Relaxed structures: Pd(001) on Nb2O5(100) (B-type pentoxide structure)

The metal film is strained to fit the substrate, and the learned potential PET-MAD placed it. DFT then relaxed the substrate's upper half and the film's two nearest planes, with the rest of the film rigid.

The substrate's slab alone (24 Nb and 60 O atoms), relaxed in r2SCAN+rVV10:
84
Lattice="0 5.5486 0 -14.6044 0 0 0 0 29.9746" pbc="T T F"
O -14.441 0.683 5.501
O -9.573 0.683 5.501
O -4.705 0.683 5.501
O -9.897 3.456 5.5
O -5.029 3.456 5.5
O -0.161 3.456 5.5
O -12.056 0.423 6.31
O -7.188 0.423 6.31
O -2.32 0.423 6.31
Nb -10.818 1.837 6.291
Nb -5.95 1.837 6.291
Nb -1.082 1.837 6.291
O -12.282 3.198 6.31
O -7.414 3.198 6.31
O -2.546 3.198 6.31
Nb -13.524 4.612 6.29
Nb -8.656 4.612 6.29
Nb -3.788 4.612 6.29
O -10.239 1.952 8.089
O -5.371 1.952 8.089
O -0.503 1.952 8.089
O -14.101 4.726 8.088
O -9.233 4.726 8.088
O -4.365 4.726 8.088
O -12.447 1.088 9.42
O -7.579 1.088 9.42
O -2.711 1.088 9.42
O -11.893 3.862 9.42
O -7.025 3.862 9.42
O -2.157 3.862 9.42
Nb -10.918 2.398 9.815
Nb -6.05 2.398 9.815
Nb -1.182 2.398 9.815
Nb -13.422 5.172 9.814
Nb -8.554 5.172 9.814
Nb -3.686 5.172 9.814
O -10.087 0.518 10.629
O -5.218 0.518 10.629
O -0.35 0.518 10.629
O -14.254 3.292 10.629
O -9.386 3.292 10.629
O -4.518 3.292 10.629
O -11.82 2.225 11.722
O -6.954 2.239 11.718
O -2.09 2.24 11.718
O -12.523 4.998 11.721
O -7.648 5.011 11.718
O -2.783 5.015 11.717
Nb -10.993 0.351 12.534
Nb -6.123 0.36 12.523
Nb -1.246 0.356 12.538
Nb -13.347 3.128 12.537
Nb -8.491 3.128 12.543
Nb -3.615 3.135 12.526
O -14.33 1.66 12.916
O -9.462 1.66 12.927
O -4.585 1.674 12.93
O -10.012 4.431 12.915
O -5.15 4.448 12.929
O -0.278 4.437 12.927
O -6.805 0.844 14.247
O -11.668 0.71 14.267
O -1.915 0.841 14.262
O -12.682 3.494 14.274
O -7.829 3.603 14.268
O -2.934 3.628 14.253
O -9.758 2.173 15.832
O -14.594 4.995 15.824
Nb -6.197 0.96 16.026
O -5.077 2.555 15.975
Nb -3.537 3.718 16.033
O -4.703 5.318 16.041
Nb -11.047 0.86 16.061
Nb -1.371 0.864 16.076
Nb -13.303 3.641 16.069
Nb -8.359 3.644 16.09
O -0.082 2.212 16.317
O -9.717 4.931 16.299
O -2.648 2.167 16.738
O -7.138 4.94 16.739
O -12.21 2.041 16.843
O -7.448 2.147 16.934
O -12.178 4.815 16.884
O -2.309 4.937 16.919

The substrate's slab alone (24 Nb and 60 O atoms), relaxed in r2SCAN+rVV10:
84
Lattice="0 5.5486 0 -14.6044 0 0 0 0 29.9746" pbc="T T F"
O -14.441 0.683 5.501
O -9.573 0.683 5.501
O -4.705 0.683 5.501
O -9.897 3.456 5.5
O -5.029 3.456 5.5
O -0.161 3.456 5.5
O -12.056 0.423 6.31
O -7.188 0.423 6.31
O -2.32 0.423 6.31
Nb -10.818 1.837 6.291
Nb -5.95 1.837 6.291
Nb -1.082 1.837 6.291
O -12.282 3.198 6.31
O -7.414 3.198 6.31
O -2.546 3.198 6.31
Nb -13.524 4.612 6.29
Nb -8.656 4.612 6.29
Nb -3.788 4.612 6.29
O -10.239 1.952 8.089
O -5.371 1.952 8.089
O -0.503 1.952 8.089
O -14.101 4.726 8.088
O -9.233 4.726 8.088
O -4.365 4.726 8.088
O -12.447 1.088 9.42
O -7.579 1.088 9.42
O -2.711 1.088 9.42
O -11.893 3.862 9.42
O -7.025 3.862 9.42
O -2.157 3.862 9.42
Nb -10.918 2.398 9.815
Nb -6.05 2.398 9.815
Nb -1.182 2.398 9.815
Nb -13.422 5.172 9.814
Nb -8.554 5.172 9.814
Nb -3.686 5.172 9.814
O -10.087 0.518 10.629
O -5.218 0.518 10.629
O -0.35 0.518 10.629
O -14.254 3.292 10.629
O -9.386 3.292 10.629
O -4.518 3.292 10.629
O -11.82 2.234 11.718
O -6.952 2.234 11.718
O -2.084 2.234 11.718
O -12.521 5.008 11.718
O -7.653 5.008 11.718
O -2.784 5.008 11.718
Nb -10.988 0.353 12.532
Nb -6.12 0.353 12.532
Nb -1.251 0.353 12.532
Nb -13.352 3.127 12.534
Nb -8.484 3.127 12.534
Nb -3.616 3.127 12.534
O -14.327 1.663 12.927
O -9.458 1.663 12.927
O -4.59 1.663 12.927
O -10.014 4.437 12.926
O -5.146 4.437 12.926
O -0.278 4.437 12.926
O -11.669 0.798 14.257
O -6.801 0.798 14.257
O -1.933 0.798 14.257
O -12.674 3.573 14.26
O -7.805 3.573 14.26
O -2.937 3.573 14.26
O -9.859 2.329 16.036
O -4.991 2.329 16.036
O -0.123 2.329 16.036
O -14.501 5.1 16.039
O -9.633 5.1 16.039
O -4.764 5.1 16.039
Nb -11.088 0.912 16.055
Nb -6.22 0.912 16.055
Nb -1.352 0.912 16.055
Nb -13.251 3.685 16.059
Nb -8.383 3.685 16.059
Nb -3.515 3.685 16.059
O -12.342 2.067 16.845
O -7.473 2.067 16.845
O -2.605 2.067 16.845
O -12.018 4.843 16.85
O -7.15 4.843 16.85
O -2.282 4.843 16.85

The strained film alone (40 Pd atoms), relaxed in r2SCAN+rVV10:
40
Lattice="0 5.5486 0 -14.6044 0 0 0 0 29.9746" pbc="T T F"
Pd -12.286 0.63 18.952
Pd -9.365 0.63 18.952
Pd -6.444 0.63 18.952
Pd -3.523 0.63 18.952
Pd -0.602 0.63 18.952
Pd -12.286 3.404 18.952
Pd -9.365 3.404 18.952
Pd -6.444 3.404 18.952
Pd -3.523 3.404 18.952
Pd -0.602 3.404 18.952
Pd -13.748 2.015 20.772
Pd -10.828 2.015 20.772
Pd -7.907 2.015 20.772
Pd -4.986 2.015 20.772
Pd -2.065 2.015 20.772
Pd -13.748 4.79 20.772
Pd -10.828 4.79 20.772
Pd -7.907 4.79 20.772
Pd -4.986 4.79 20.772
Pd -2.065 4.79 20.772
Pd -12.289 0.628 22.608
Pd -9.368 0.628 22.608
Pd -6.447 0.628 22.608
Pd -3.526 0.628 22.608
Pd -0.606 0.628 22.608
Pd -12.289 3.402 22.608
Pd -9.368 3.402 22.608
Pd -6.447 3.402 22.608
Pd -3.526 3.402 22.608
Pd -0.606 3.402 22.608
Pd -13.749 2.015 24.554
Pd -10.829 2.015 24.554
Pd -7.908 2.015 24.554
Pd -4.987 2.015 24.554
Pd -2.066 2.015 24.554
Pd -13.749 4.79 24.554
Pd -10.829 4.79 24.554
Pd -7.908 4.79 24.554
Pd -4.987 4.79 24.554
Pd -2.066 4.79 24.554
